Relaxed surfaces of K6Bi2O (C2/m)

Miller indices refer to the conventional cell with roughly a = 13.6 Å, b = 7.6 Å, c = 6.6 Å, beta = 111.5°. A slab's termination, or an adsorbate's site, needn't be the most stable one. Unless it was free, the lattice is the bulk crystal's, which may come from another functional.

A (100) slab (6 Bi, 18 K and 3 O atoms), relaxed in r2SCAN+rVV10:
27
Lattice="6.737 0 0 0 7.56 0 0 0 31.0512" pbc="T T F"
K 4.694 0 7.838
K 0.971 2.044 8.044
K 0.971 5.516 8.044
Bi 4.146 3.78 8.088
O 0.059 0 9.266
K 5.802 1.889 10.813
K 5.802 5.671 10.813
Bi 2.67 3.78 10.915
K 1.922 0 11.029
K 0.629 3.78 13.897
Bi 6.665 0 14.106
K 3.517 1.869 14.132
K 3.517 5.691 14.132
O 2.558 3.78 15.526
Bi 5.187 0 16.945
K 1.599 1.869 16.919
K 1.599 5.691 16.919
K 4.487 3.78 17.155
K 3.194 0 20.022
Bi 2.446 3.78 20.136
K 6.05 1.889 20.238
K 6.05 5.671 20.238
O 5.057 0 21.785
K 4.145 2.044 23.007
Bi 0.97 3.78 22.963
K 4.145 5.516 23.007
K 0.421 0 23.213

A (201) slab (6 Bi, 18 K and 3 O atoms), relaxed in r2SCAN+rVV10:
27
Lattice="7.56 0 0 -3.78 11.1203 0 0 0 26.3448" pbc="T T F"
K -1.758 5.85 7.849
K 1.758 5.85 7.849
O 3.78 5.984 9.265
K 3.78 8.559 9.29
Bi 0 3.101 9.431
K 3.78 3.283 9.426
Bi 0 8.768 9.906
K -1.928 5.792 11.162
K 1.928 5.792 11.162
K 1.877 0.454 11.41
K 5.683 0.454 11.41
K 0 2.805 13.036
Bi 0 8.398 12.96
O 0 0.284 13.172
K 3.78 8.882 13.308
Bi 3.78 3.289 13.384
K 1.877 0.113 14.934
K 5.683 0.113 14.934
K -1.852 5.896 15.183
K 1.852 5.896 15.183
Bi 3.78 2.92 16.439
K 0 8.404 16.919
Bi 3.78 8.587 16.913
K 0 3.128 17.054
O 0 5.704 17.08
K 2.022 5.837 18.496
K 5.538 5.837 18.496

A (001) slab (6 Bi, 18 K and 3 O atoms), relaxed in r2SCAN+rVV10:
27
Lattice="7.56 0 0 -3.78 6.6189 0 0 0 31.7548" pbc="T T F"
Bi 3.78 0.196 8.112
K -1.803 3.458 8.088
K 1.803 3.458 8.088
K 0 0.259 8.364
O 0 2.474 9.587
K 0 4.637 10.897
K 1.932 1.576 11.006
K 5.628 1.576 11.006
Bi 3.78 4.847 11.618
Bi 3.78 2.866 14.029
K -1.911 6.158 14.469
K 1.911 6.158 14.469
K 0 2.984 14.679
O 0 5.207 15.877
K 3.78 0.811 17.075
K -1.911 4.256 17.286
K 1.911 4.256 17.286
Bi 0 0.929 17.726
Bi 3.78 5.567 20.137
K 1.848 2.219 20.749
K 5.712 2.219 20.749
K 0 5.777 20.858
O 3.78 1.321 22.168
K 3.78 3.536 23.391
Bi 0 3.599 23.643
K 1.977 0.337 23.666
K 5.583 0.337 23.666
